Relaxed point defects in TePtO3 (Pnma)

Each is one defect in a periodic cell, named by the atoms that it adds and removes. Nearby atoms may have rearranged, and its site needn't be the most stable one. Unless it was free, the lattice is the bulk crystal's, which may come from another functional.

One Te vacancy (O48Pt16Te15, charge -4), loosely relaxed in r2SCAN+rVV10:
79
Lattice="0 0 -10.6661 7.8077 6.7432 -5.333 7.8077 -6.7432 -5.333" pbc="T T T"
O 14.648 0.124 -19.752
Pt 11.782 -0.004 -18.654
O 11.367 1.686 -17.631
O 12.648 -0.395 -16.873
Te 11.263 -1.625 -16.114
Pt 7.854 0.012 -16.02
Pt 15.491 0.046 -15.962
Pt 7.853 3.36 -16.02
Te 12.406 1.685 -15.874
O 10.817 -3.759 -15.106
O 10.936 0.359 -15.143
O 10.934 3.011 -15.142
O 8.45 -1.653 -15.028
O 8.446 5.026 -15.028
O 6.846 -3.497 -14.414
O 12.222 -1.703 -14.329
O 6.885 0.398 -14.31
O 6.885 2.975 -14.31
O 14.684 0.386 -14.117
Te 8.164 1.686 -13.477
Pt 3.977 -3.367 -13.32
Pt 11.669 -3.378 -13.321
Te 7.346 -1.955 -13.265
Pt 3.892 0.01 -13.322
Pt 11.71 -0.012 -13.328
Pt 3.893 3.362 -13.321
Te 7.34 5.328 -13.267
O 8.602 -0.318 -12.467
O 8.595 3.69 -12.47
O 8.647 -3.012 -12.365
O 3.363 1.686 -12.299
O 11.223 1.686 -12.309
O 7.171 1.686 -11.663
O 4.844 -2.975 -11.539
O 4.737 -0.392 -11.537
O 12.548 -0.398 -11.53
O 4.74 3.767 -11.537
O 6.845 -5.057 -11.42
Te 3.455 -1.75 -10.781
Te 11.225 -1.68 -10.792
Pt 7.773 -0.003 -10.682
Pt 7.773 3.376 -10.682
Pt 7.687 -3.417 -10.628
Te 4.308 1.685 -10.506
Te 12.215 1.685 -10.531
O 10.83 -3.77 -9.774
O 3.012 0.384 -9.771
O 10.895 0.409 -9.752
O 10.896 2.963 -9.751
O 8.371 -1.689 -9.673
O 8.372 5.062 -9.675
O 4.417 -1.669 -8.996
O 12.196 -1.709 -9.017
O 6.921 0.379 -8.855
O 6.926 2.996 -8.853
O 6.877 -3.755 -8.784
Te 8.242 -5.058 -8.193
Te 8.219 1.685 -8.207
Pt 3.903 -3.361 -7.995
Pt 3.863 0.004 -7.986
Te 7.487 -1.727 -7.805
Te 7.49 5.1 -7.803
O 8.848 -3.019 -7.221
O 8.78 -0.394 -7.128
O 8.78 3.766 -7.127
O 0.834 -0.357 -7.034
O 3.36 1.685 -6.965
O 7.35 -5.057 -6.372
O 7.295 1.686 -6.389
O 4.743 -2.974 -6.198
O 4.723 -0.4 -6.204
O 4.724 3.772 -6.207
Te 3.418 -1.696 -5.458
Pt 7.879 -3.312 -5.392
Te 4.328 1.685 -5.193
O 3.022 0.398 -4.442
O 4.39 -1.663 -3.684
O 1.045 -0.352 -1.888
Pt 0.072 -0.059 -0.061

One Te vacancy (O48Pt16Te15, charge -3, atomic moments summing to 0.9 μB), loosely relaxed in r2SCAN+rVV10:
79
Lattice="0 0 -10.6661 7.8077 6.7432 -5.333 7.8077 -6.7432 -5.333" pbc="T T T"
O 14.681 0.127 -19.722
Pt 11.745 -0.001 -18.641
O 11.247 1.687 -17.627
O 12.583 -0.39 -16.845
Te 11.253 -1.677 -16.11
Te 12.199 1.686 -15.836
O 10.831 -3.762 -15.099
O 10.86 0.388 -15.104
O 10.861 2.984 -15.103
O 8.44 -1.639 -15.034
O 8.435 5.01 -15.034
O 6.882 -3.5 -14.384
O 12.208 -1.69 -14.326
O 6.874 0.396 -14.327
O 6.873 2.977 -14.326
O 14.743 0.397 -14.158
Te 8.158 1.686 -13.503
Pt 3.94 -3.369 -13.307
Pt 11.682 -3.375 -13.311
Te 7.344 -1.91 -13.272
Pt 3.907 0.006 -13.315
Pt 11.701 0.001 -13.312
Pt 3.906 3.366 -13.314
Pt 11.704 3.372 -13.311
Te 7.337 5.283 -13.275
O 8.601 -0.32 -12.499
O 8.592 3.69 -12.502
O 8.673 -2.959 -12.358
O 3.38 1.686 -12.293
O 11.216 1.686 -12.284
O 7.176 1.685 -11.69
O 4.78 -2.98 -11.512
O 4.749 -0.392 -11.525
O 12.565 -0.395 -11.534
O 4.751 3.767 -11.525
O 7.002 -5.056 -11.396
Te 3.447 -1.696 -10.776
Te 11.246 -1.679 -10.784
Pt 7.743 -6.682 -10.661
Pt 7.746 -3.432 -10.659
Pt 7.778 0 -10.706
Pt 7.775 3.371 -10.706
Te 4.329 1.686 -10.498
Te 12.217 1.685 -10.51
O 10.85 -3.767 -9.766
O 3.027 0.387 -9.764
O 10.893 0.406 -9.756
O 10.895 2.966 -9.754
O 8.36 -1.691 -9.7
O 8.357 5.063 -9.701
O 4.405 -1.681 -8.992
O 12.208 -1.696 -9.001
O 6.924 0.375 -8.885
O 6.926 2.997 -8.883
O 6.937 -3.766 -8.823
Te 8.214 1.685 -8.22
Te 8.282 -5.059 -8.148
Pt 3.878 0.002 -7.976
Te 7.481 -1.724 -7.828
Te 7.481 5.097 -7.828
O 8.837 -3.012 -7.211
O 8.768 -0.393 -7.147
O 8.765 3.764 -7.147
O 0.859 -0.412 -7.029
O 3.38 1.685 -6.957
O 7.363 -5.058 -6.361
O 7.28 1.684 -6.414
O 4.762 -2.976 -6.2
O 4.745 -0.4 -6.197
O 4.744 3.773 -6.201
Pt 7.876 -3.302 -5.381
Te 3.442 -1.696 -5.45
Pt 7.838 0.012 -5.376
Pt 7.835 3.359 -5.376
Pt 7.874 6.672 -5.383
Te 4.351 1.686 -5.188
O 3.044 0.396 -4.434
O 4.404 -1.675 -3.668
O 1.031 -0.36 -1.878

One Pt vacancy (O48Pt15Te16, charge -2), loosely relaxed in r2SCAN+rVV10:
79
Lattice="0 0 -10.6661 7.8077 6.7432 -5.333 7.8077 -6.7432 -5.333" pbc="T T T"
O 14.722 0.353 -19.488
Pt 11.732 -0.006 -18.666
O 11.2 1.681 -17.654
O 12.576 -0.389 -16.876
Te 11.272 -1.676 -16.132
Pt 7.822 3.343 -15.99
Te 12.163 1.712 -15.868
O 10.827 -3.755 -15.107
O 10.881 0.395 -15.098
O 10.829 2.964 -15.102
O 8.381 -1.674 -14.978
O 8.469 4.932 -14.917
O 12.251 -1.695 -14.356
O 6.866 2.914 -14.265
O 6.897 -3.76 -14.24
O 6.969 0.357 -14.199
O 14.713 0.409 -14.232
Te 8.172 -5.112 -13.558
Te 8.204 1.76 -13.453
Pt 11.767 -0.006 -13.332
Te 7.406 5.168 -13.347
Te 7.435 -1.669 -13.179
O 8.732 -2.977 -12.504
O 8.722 -0.377 -12.426
O 8.578 3.717 -12.415
O 3.362 1.692 -12.32
O 11.267 1.675 -12.308
O 7.333 -5.04 -11.692
O 7.213 1.667 -11.672
O 12.65 -0.399 -11.551
O 4.701 -2.965 -11.527
O 4.69 -0.394 -11.527
O 4.752 3.758 -11.542
Te 3.361 -1.68 -10.79
Te 11.314 -1.671 -10.812
Pt 7.884 -3.356 -10.698
Pt 7.809 0 -10.668
Pt 7.734 3.355 -10.637
Te 4.302 1.672 -10.521
Te 12.255 1.681 -10.544
O 10.865 -3.758 -9.791
O 2.965 0.401 -9.783
O 10.927 0.393 -9.806
O 10.916 2.965 -9.805
O 8.403 -1.667 -9.665
O 8.283 5.04 -9.644
O 4.348 -1.673 -9.024
O 12.256 -1.693 -9.015
O 7.037 -3.718 -8.921
O 6.895 0.377 -8.911
O 6.882 2.976 -8.833
Te 8.181 1.672 -8.158
Te 8.21 -5.165 -7.989
Pt 3.905 -3.372 -8.001
Pt 3.851 0.011 -8.003
Pt 3.906 3.372 -8
Te 7.411 -1.756 -7.884
Te 7.444 5.115 -7.777
O 8.749 -2.914 -7.072
O 0.905 -0.409 -7.104
O 8.648 -0.357 -7.138
O 8.718 3.76 -7.097
O 3.366 1.698 -6.977
O 7.146 -4.93 -6.42
O 7.235 1.676 -6.359
O 4.787 -2.964 -6.232
O 4.735 -0.395 -6.237
O 4.79 3.756 -6.225
Te 3.454 -1.711 -5.466
Pt 7.793 -3.341 -5.347
Pt 0.001 0 -5.336
Pt 7.808 0.001 -5.336
Te 4.345 1.677 -5.201
O 3.041 0.389 -4.457
O 4.418 -1.681 -3.68
Pt 3.904 -3.371 -2.666
Pt 3.881 0.002 -2.666
Pt 3.904 3.373 -2.666
O 0.894 -0.352 -1.846

One interstitial O atom (O49Pt16Te16, charge -2), loosely relaxed in r2SCAN+rVV10:
81
Lattice="0 0 -10.6661 7.8077 6.7432 -5.333 7.8077 -6.7432 -5.333" pbc="T T T"
O 14.751 0.387 -19.635
O 11.133 1.774 -17.537
O 12.708 -0.133 -17.042
Te 11.932 -1.687 -15.905
Te 12.262 1.715 -15.823
O 8.326 -1.691 -15.081
O 8.283 5.054 -15.14
O 11.088 -3.768 -15.007
O 11.071 0.408 -15.004
O 10.954 3.013 -15
O 14.802 0.413 -14.449
O 6.916 -3.764 -14.321
O 6.913 0.386 -14.327
O 6.942 2.98 -14.301
O 12.06 -1.677 -13.828
Te 8.26 1.669 -13.65
Te 8.263 -5.05 -13.649
Te 7.367 -1.69 -13.297
Te 7.433 5.055 -13.293
Pt 3.878 -3.317 -13.233
Pt 3.882 -0.049 -13.234
Pt 11.628 0.079 -13.086
O 8.788 3.758 -12.65
O 8.686 -2.976 -12.593
O 8.684 -0.402 -12.592
O 3.331 1.604 -12.206
O 11.124 1.802 -12.166
O 7.366 -5.058 -11.831
O 7.362 1.68 -11.832
O 4.906 3.515 -11.722
O 4.804 -2.95 -11.486
O 4.807 -0.416 -11.486
O 12.405 -0.37 -11.292
Pt 7.955 3.347 -10.854
Pt 7.849 -3.382 -10.795
Pt 7.847 0.004 -10.795
Pt 15.544 -0.004 -10.8
Te 3.51 -1.683 -10.666
Te 11.063 -1.683 -10.667
Te 4.465 1.661 -10.495
Te 12.021 1.655 -10.335
O 5.965 5.051 -10.111
O 8.356 -1.688 -9.771
O 8.443 5.054 -9.789
O 10.573 -3.797 -9.717
O 3.155 0.372 -9.67
O 10.575 0.433 -9.71
O 10.77 3.032 -9.648
O 6.998 2.953 -9.116
O 7.028 -3.768 -8.996
O 7.026 0.392 -8.994
O 4.558 -1.682 -8.925
O 11.971 -1.682 -8.898
Te 7.095 5.056 -8.27
Te 8.282 -5.143 -8.187
Te 8.284 1.765 -8.187
Te 7.417 -1.686 -7.968
Pt 11.558 -3.464 -7.947
Pt 3.988 -3.348 -7.868
Pt 3.992 -0.013 -7.87
Pt 11.559 0.098 -7.942
Pt 3.829 3.307 -7.754
O 0.983 -0.395 -7.315
O 8.502 3.731 -7.272
O 8.697 -2.982 -7.191
O 8.706 -0.403 -7.191
O 3.322 1.582 -6.837
O 7.232 -5.041 -6.456
O 7.236 1.661 -6.455
O 4.815 -2.979 -6.061
O 4.812 -0.384 -6.061
O 4.603 3.755 -5.958
Pt 0.148 0.018 -5.52
Pt 7.737 3.369 -5.466
Pt 7.798 -3.368 -5.435
Te 3.495 -1.683 -5.41
Pt 7.801 -0.014 -5.437
Te 4.214 1.726 -5.003
O 2.967 0.348 -4.315
O 4.448 -1.684 -3.614
O 0.696 -0.369 -1.939

One interstitial O atom (O49Pt16Te16, charge -1, atomic moments summing to 0.9 μB), loosely relaxed in r2SCAN+rVV10:
81
Lattice="0 0 -10.6661 7.8077 6.7432 -5.333 7.8077 -6.7432 -5.333" pbc="T T T"
O 14.735 0.388 -19.638
O 11.164 1.758 -17.561
O 12.732 -0.185 -17.075
Te 11.856 -1.685 -15.995
Te 12.29 1.723 -15.857
O 13.575 -1.673 -15.239
O 8.336 -1.687 -15.073
O 8.297 5.056 -15.113
O 11.094 -3.796 -15.037
O 11.092 0.424 -15.037
O 10.991 3.014 -15.023
O 14.789 0.412 -14.382
O 6.917 -3.763 -14.32
O 6.916 0.391 -14.324
O 6.93 2.983 -14.304
O 11.698 -1.686 -13.846
Te 8.242 -5.057 -13.622
Te 8.242 1.681 -13.622
Pt 3.885 -3.324 -13.263
Te 7.371 -1.686 -13.296
Pt 3.885 -0.044 -13.263
Te 7.404 5.056 -13.29
Pt 11.625 -3.443 -13.109
Pt 11.625 0.073 -13.11
O 8.682 -2.977 -12.582
O 8.682 -0.394 -12.58
O 8.736 3.759 -12.606
O 3.36 1.617 -12.227
O 11.206 1.786 -12.209
O 7.332 -5.052 -11.807
O 7.329 1.679 -11.808
O 4.933 3.564 -11.743
O 4.818 -2.953 -11.52
O 4.816 -0.416 -11.52
O 12.399 -0.384 -11.323
Pt 7.848 -3.376 -10.782
Pt 7.844 0.004 -10.781
Pt 15.569 -0.004 -10.781
Pt 7.89 3.357 -10.814
Te 3.525 -1.687 -10.688
Te 11.055 -1.686 -10.658
Te 4.486 1.649 -10.523
Te 12.052 1.656 -10.332
O 8.373 -1.685 -9.76
O 8.376 5.057 -9.764
O 10.593 -3.796 -9.729
O 3.188 0.358 -9.692
O 10.592 0.426 -9.732
O 10.775 3.018 -9.681
O 6.976 2.963 -9.052
O 7.03 -3.761 -8.981
O 7.021 0.391 -8.982
O 4.58 -1.685 -8.946
O 12.002 -1.684 -8.926
Te 8.287 -5.118 -8.186
Te 8.281 1.748 -8.19
Te 7.171 5.061 -8.138
Pt 11.593 -3.459 -7.971
Pt 11.589 0.091 -7.974
Pt 4.024 -3.348 -7.896
Te 7.434 -1.685 -7.949
Pt 4.023 -0.023 -7.896
O 0.929 -0.393 -7.271
O 8.72 -2.984 -7.184
O 8.725 -0.394 -7.186
O 8.552 3.751 -7.248
O 3.4 1.587 -6.876
O 7.257 -5.044 -6.447
O 7.256 1.67 -6.448
O 4.828 -2.98 -6.077
O 4.823 -0.389 -6.075
O 4.593 3.759 -5.992
Pt 0.083 0.014 -5.48
Pt 7.818 -3.368 -5.425
Te 3.5 -1.688 -5.435
Pt 7.818 -0.007 -5.429
Pt 7.758 3.373 -5.45
Te 4.244 1.715 -4.998
O 2.966 0.355 -4.348
O 4.438 -1.684 -3.636
O 0.751 -0.385 -1.911

One interstitial Te atom (O48Pt16Te17, charge +4), relaxed in r2SCAN+rVV10:
81
Lattice="0 0 -10.6661 7.8077 6.7432 -5.333 7.8077 -6.7432 -5.333" pbc="T T T"
O 14.704 0.372 -19.601
Pt 11.797 -0.015 -18.674
O 11.263 1.686 -17.679
O 12.655 -0.435 -16.891
Te 11.273 -1.641 -16.197
Pt 7.937 -0.026 -16.037
Pt 7.938 3.394 -16.039
Te 12.213 1.686 -15.85
O 10.733 -3.758 -15.202
O 10.884 0.385 -15.169
O 10.884 2.988 -15.167
O 8.362 -1.706 -15.001
O 8.368 5.075 -15.002
O 12.159 -1.729 -14.36
O 6.899 -3.745 -14.266
O 6.989 0.379 -14.309
O 6.997 2.992 -14.305
O 14.803 0.354 -14.212
Te 8.174 -5.061 -13.502
Te 8.252 1.679 -13.49
Pt 11.46 -3.352 -13.372
Pt 11.71 -0.011 -13.363
Pt 3.983 -3.357 -13.344
Te 7.351 -1.685 -13.243
Te 7.358 5.05 -13.243
O 8.666 -2.979 -12.495
O 3.235 1.684 -12.452
O 8.634 -0.382 -12.449
O 11.236 1.688 -12.359
O 8.64 3.749 -12.447
O 7.264 -5.062 -11.691
O 7.254 1.685 -11.697
O 4.846 -2.938 -11.562
O 12.554 -0.386 -11.575
O 4.741 -0.298 -11.603
O 4.742 3.668 -11.602
Te 3.465 -1.731 -10.864
Te 11.186 -1.573 -10.78
Pt 7.827 -3.364 -10.697
Pt 7.821 0.027 -10.68
Te 4.151 1.687 -10.701
Pt 7.824 3.344 -10.681
Te 12.255 1.687 -10.604
O 2.932 0.385 -9.865
O 10.653 -3.73 -9.761
O 10.931 0.42 -9.772
O 10.925 2.953 -9.776
O 8.37 -1.673 -9.68
O 8.378 5.041 -9.679
O 12.226 -1.71 -9.05
O 4.359 -1.642 -9.027
O 6.995 -3.725 -8.873
O 7.131 0.466 -8.831
O 7.14 2.908 -8.834
Te 8.282 -5.064 -8.164
Pt 11.643 -3.372 -8.054
Te 5.657 1.697 -8.146
Pt 3.906 -3.358 -8.031
Pt 3.663 -0.018 -8.037
Te 8.815 1.663 -8.04
Te 7.486 -1.764 -7.86
Te 7.497 5.122 -7.855
O 0.866 -0.397 -7.163
O 8.862 -0.369 -7.164
O 8.862 3.74 -7.161
O 8.787 -2.985 -7.104
O 3.058 1.685 -6.997
O 7.312 -5.059 -6.389
O 7.615 1.682 -6.388
O 4.533 -0.402 -6.258
O 4.53 3.778 -6.264
O 4.752 -2.982 -6.244
Te 3.379 -1.8 -5.452
Pt 7.826 -3.379 -5.357
Pt 0.023 -0.016 -5.365
Te 4.083 1.687 -5.173
O 2.848 0.36 -4.426
O 4.415 -1.665 -3.718
Pt 3.839 -0.001 -2.722
O 0.982 -0.382 -1.772
Pt 0.021 0.005 -0.023

One interstitial Te atom (O48Pt16Te17, charge +2), loosely relaxed in r2SCAN+rVV10:
81
Lattice="0 0 -10.6661 7.8077 6.7432 -5.333 7.8077 -6.7432 -5.333" pbc="T T T"
O 14.713 0.394 -19.404
O 11.171 1.688 -17.668
O 12.639 -0.359 -16.962
Te 11.384 -1.654 -16.218
Pt 7.767 -0.008 -15.96
Pt 7.769 3.379 -15.961
Pt 15.472 -0.007 -15.881
Te 12.143 1.681 -15.888
Te 9.503 -5.054 -15.815
O 11.144 -3.83 -15.25
O 10.84 0.356 -15.201
O 10.849 3.029 -15.202
O 8.246 -1.708 -14.954
O 8.248 5.081 -14.953
O 12.264 -1.672 -14.386
O 6.938 0.405 -14.17
O 14.517 0.357 -14.152
O 6.942 2.973 -14.169
O 6.913 -3.757 -14.068
Te 8.28 1.686 -13.484
Pt 4.054 -0.041 -13.381
Pt 11.662 -0.001 -13.379
Pt 4.051 3.415 -13.381
Pt 11.666 3.382 -13.376
Te 8.168 -5.06 -13.157
Te 7.342 -1.661 -13.112
Te 7.34 5.032 -13.114
O 8.701 -0.378 -12.437
O 3.819 1.687 -12.383
O 11.097 1.69 -12.373
O 8.697 3.75 -12.436
O 8.599 -2.946 -12.293
O 7.342 1.686 -11.654
O 4.842 -3.005 -11.635
O 4.975 -0.412 -11.6
O 12.489 -0.375 -11.575
O 4.974 3.792 -11.605
O 6.996 -5.061 -11.504
Te 3.576 -1.732 -10.883
Te 11.198 -1.688 -10.823
Te 4.898 1.675 -10.717
Pt 7.853 -0.007 -10.64
Pt 15.351 -0.037 -10.595
Te 12.034 1.684 -10.568
Pt 7.854 3.378 -10.639
Pt 7.66 -3.37 -10.548
O 3.341 0.464 -9.918
O 10.882 -3.757 -9.76
O 10.746 0.383 -9.797
O 10.748 2.991 -9.797
O 8.275 -1.7 -9.583
O 8.279 5.07 -9.582
O 4.463 -1.693 -9.053
O 12.225 -1.635 -9.082
O 6.967 0.417 -8.88
O 6.97 2.952 -8.878
O 6.701 -3.735 -8.82
Te 7.985 -5.055 -8.116
Te 8.29 1.686 -8.064
Pt 3.95 0.014 -8.05
Pt 11.682 0.022 -8.045
Pt 3.947 3.364 -8.05
Pt 11.687 3.353 -8.046
Te 7.239 -1.594 -7.851
Te 7.245 4.97 -7.849
O 8.612 -0.384 -7.085
O 8.615 3.749 -7.087
O 8.411 -2.955 -7.05
O 0.792 -0.425 -6.965
O 3.416 1.688 -7.037
O 6.952 -5.059 -6.292
O 4.706 -0.406 -6.256
O 7.279 1.686 -6.306
O 4.708 3.783 -6.255
O 4.691 -2.992 -6.241
Te 3.394 -1.686 -5.49
Pt 7.543 -3.334 -5.264
Te 4.348 1.687 -5.232
O 3.078 0.386 -4.426
O 4.423 -1.734 -3.748
O 0.612 -0.422 -1.708

One interstitial Te atom (O48Pt16Te17, charge +3, atomic moments summing to 0.8 μB), loosely relaxed in r2SCAN+rVV10:
81
Lattice="0 0 -10.6661 7.8077 6.7432 -5.333 7.8077 -6.7432 -5.333" pbc="T T T"
O 14.666 0.392 -19.426
O 11.179 1.688 -17.666
O 12.661 -0.365 -16.961
Te 11.392 -1.638 -16.214
Pt 7.774 -0.01 -15.956
Pt 7.774 3.382 -15.955
Pt 15.495 -0.002 -15.895
Te 12.156 1.682 -15.89
Te 9.526 -5.058 -15.836
O 11.109 -3.829 -15.243
O 10.86 0.355 -15.197
O 10.868 3.025 -15.196
O 8.249 -1.715 -14.954
O 8.248 5.088 -14.952
O 12.267 -1.683 -14.38
O 6.95 0.396 -14.157
O 14.509 0.356 -14.183
O 6.953 2.98 -14.154
O 6.867 -3.755 -14.093
Te 8.288 1.685 -13.474
Pt 4.03 -0.033 -13.366
Pt 11.678 -0.004 -13.373
Pt 4.03 3.407 -13.366
Pt 11.683 3.384 -13.37
Te 8.109 -5.059 -13.236
Te 7.346 -1.652 -13.117
Te 7.346 5.024 -13.117
O 8.709 -0.405 -12.422
O 11.11 1.69 -12.374
O 8.709 3.777 -12.422
O 8.607 -3.011 -12.324
O 3.759 1.688 -12.347
O 4.864 -3.002 -11.633
O 4.973 -0.4 -11.595
O 12.503 -0.381 -11.568
O 7.333 1.686 -11.648
O 4.972 3.777 -11.595
O 7.074 -5.058 -11.525
Te 3.587 -1.745 -10.88
Te 11.207 -1.691 -10.814
Te 4.913 1.681 -10.699
Pt 7.686 -3.371 -10.561
Pt 7.849 -0.008 -10.634
Pt 15.349 -0.032 -10.601
Te 12.033 1.685 -10.563
Pt 7.852 3.38 -10.634
O 3.309 0.462 -9.912
O 10.872 -3.755 -9.751
O 10.752 0.378 -9.789
O 10.753 2.997 -9.789
O 8.271 -1.701 -9.587
O 8.274 5.072 -9.586
O 12.231 -1.648 -9.07
O 4.468 -1.684 -9.047
O 6.697 -3.733 -8.852
O 6.969 0.421 -8.872
O 6.972 2.951 -8.873
Te 7.958 -5.056 -8.133
Te 8.301 1.686 -8.054
Pt 3.93 0.019 -8.047
Pt 11.689 0.014 -8.038
Pt 3.926 3.357 -8.046
Pt 11.693 3.36 -8.039
Te 7.238 -1.582 -7.854
Te 7.24 4.958 -7.854
O 8.405 -2.964 -7.061
O 8.615 -0.388 -7.081
O 8.613 3.755 -7.082
O 0.802 -0.36 -6.994
O 3.372 1.687 -7.037
O 6.948 -5.058 -6.299
O 4.705 -0.395 -6.261
O 7.289 1.686 -6.295
O 4.704 3.771 -6.258
O 4.704 -2.987 -6.234
Te 3.404 -1.683 -5.483
Pt 7.543 -3.338 -5.271
Te 4.332 1.687 -5.231
O 3.067 0.384 -4.42
O 4.429 -1.72 -3.737
O 0.602 -0.413 -1.72

One interstitial Te atom (O48Pt16Te17, charge +1, atomic moments summing to 0.8 μB), loosely relaxed in r2SCAN+rVV10:
81
Lattice="0 0 -10.6661 7.8077 6.7432 -5.333 7.8077 -6.7432 -5.333" pbc="T T T"
O 14.691 0.403 -19.431
O 11.136 1.687 -17.635
O 12.613 -0.352 -16.934
Te 11.413 -1.703 -16.177
Pt 15.46 0.006 -15.925
Te 12.121 1.678 -15.86
Te 9.507 -5.077 -15.846
O 10.826 0.352 -15.17
O 10.833 3.029 -15.179
O 8.233 -1.706 -14.988
O 8.216 5.09 -14.991
O 12.295 -1.659 -14.343
O 6.933 0.409 -14.191
O 14.496 0.364 -14.2
O 6.933 2.971 -14.19
O 6.895 -3.755 -14.101
Te 8.288 1.689 -13.527
Pt 4.051 -0.041 -13.354
Pt 4.049 3.416 -13.354
Pt 11.649 3.364 -13.35
Pt 11.645 0.002 -13.349
Te 8.171 -5.053 -13.216
Te 7.339 -1.667 -13.152
Te 7.336 5.048 -13.149
O 8.707 -0.389 -12.479
O 8.704 3.768 -12.483
O 8.596 -2.947 -12.331
O 3.852 1.688 -12.342
O 11.055 1.683 -12.343
O 7.397 1.69 -11.69
O 4.82 -3.009 -11.607
O 5.013 -0.442 -11.616
O 5.018 3.83 -11.623
O 6.978 -5.055 -11.545
O 12.455 -0.373 -11.545
Te 3.607 -1.688 -10.837
Te 11.176 -1.691 -10.792
Pt 7.875 -0.009 -10.676
Te 4.955 1.672 -10.677
Pt 7.877 3.387 -10.679
Pt 7.651 -3.373 -10.588
Pt 15.303 -0.02 -10.642
Te 12.01 1.686 -10.54
O 3.517 0.463 -9.852
O 3.503 2.902 -9.87
O 10.719 0.383 -9.765
O 10.719 2.987 -9.761
O 10.848 -3.763 -9.721
O 8.274 -1.706 -9.618
O 8.273 5.084 -9.619
O 4.501 -1.722 -9.007
O 12.194 -1.628 -9.049
O 6.692 -3.728 -8.858
O 6.987 0.421 -8.917
O 6.989 2.953 -8.921
Te 7.962 -5.058 -8.136
Te 8.294 1.686 -8.079
Pt 4.038 -0.007 -7.986
Pt 11.654 0.024 -8.012
Pt 11.658 3.35 -8.01
Pt 4.023 3.365 -7.998
Te 7.241 -1.607 -7.874
Te 7.231 4.977 -7.883
O 8.408 -2.96 -7.09
O 8.609 -0.384 -7.106
O 8.599 3.759 -7.109
O 0.793 -0.417 -7.004
O 3.483 1.679 -7.006
O 6.882 -5.053 -6.355
O 7.26 1.688 -6.338
O 4.649 -3.009 -6.214
O 4.728 -0.427 -6.158
O 4.711 3.79 -6.169
Te 3.377 -1.682 -5.459
Pt 7.515 -3.341 -5.309
Pt 7.758 -0.004 -5.317
Pt 7.752 3.382 -5.319
Te 4.335 1.688 -5.165
O 3.043 0.391 -4.391
O 4.392 -1.743 -3.714
O 0.581 -0.413 -1.752

One interstitial Pt atom (O48Pt17Te16, charge +4), loosely relaxed in r2SCAN+rVV10:
81
Lattice="0 0 -10.6661 7.8077 6.7432 -5.333 7.8077 -6.7432 -5.333" pbc="T T T"
O 14.828 0.316 -19.539
O 11.148 1.674 -17.676
O 12.4 -0.459 -16.855
Te 10.883 -1.688 -16.034
Pt 7.877 3.383 -15.989
Pt 7.738 -3.384 -15.94
Pt 7.729 0.01 -15.938
Te 12.074 1.749 -15.876
O 10.753 -3.746 -15.138
O 10.755 0.37 -15.142
O 10.773 2.982 -15.117
O 8.525 5.061 -15.098
O 8.237 -1.686 -14.932
O 12.108 -1.685 -14.413
O 6.881 -3.803 -14.154
O 6.875 0.432 -14.153
O 14.908 0.371 -14.221
O 7.021 3.056 -14.201
Te 8.273 -4.989 -13.447
Pt 11.688 -3.376 -13.373
Pt 11.681 0.008 -13.369
Te 8.271 1.613 -13.446
Pt 11.702 3.369 -13.356
Te 7.627 5.057 -13.262
Te 7.293 -1.687 -13.131
O 8.621 -2.985 -12.414
O 8.622 -0.389 -12.417
O 8.84 3.747 -12.438
O 3.332 1.702 -12.343
O 11.181 1.683 -12.344
O 7.356 -5.116 -11.626
O 4.722 -3.007 -11.568
O 4.704 -0.359 -11.571
O 12.574 -0.376 -11.604
O 7.359 1.741 -11.625
O 4.59 3.829 -11.52
Pt 6.161 5.055 -11.214
Te 3.427 -1.694 -10.83
Te 11.292 -1.684 -10.827
Pt 0.07 -0.009 -10.658
Pt 7.792 -3.397 -10.616
Pt 7.794 0.021 -10.618
Te 12.151 1.686 -10.56
Pt 8.02 3.385 -10.637
Te 4.262 1.613 -10.547
O 10.871 -3.747 -9.792
O 2.96 0.387 -9.781
O 10.87 0.38 -9.789
O 10.812 2.976 -9.831
O 8.26 -1.688 -9.623
O 8.596 5.058 -9.596
O 4.393 -1.686 -9.046
O 12.255 -1.685 -9.026
O 7.107 3.005 -8.886
O 6.928 -3.775 -8.835
O 6.934 0.404 -8.834
Te 8.286 -4.98 -8.065
Te 8.291 1.609 -8.059
Pt 11.68 -3.342 -8.012
Pt 3.892 0.002 -8.021
Pt 11.683 -0.028 -8.012
Pt 11.663 3.365 -8.033
Te 7.282 -1.68 -7.85
Te 7.51 5.056 -7.836
O 1.032 -0.379 -7.103
O 8.779 3.746 -7.064
O 8.598 -2.964 -7.049
O 8.601 -0.405 -7.044
O 3.381 1.695 -7.019
O 7.295 -5.082 -6.303
O 4.794 -2.998 -6.254
O 4.793 -0.375 -6.256
O 7.289 1.711 -6.304
O 4.771 3.757 -6.278
Te 3.509 -1.688 -5.504
Pt 0.213 -0.012 -5.301
Te 4.342 1.687 -5.227
O 3.003 0.4 -4.509
O 4.401 -1.682 -3.69
Pt 3.846 0.014 -2.706
O 0.974 -0.372 -1.73
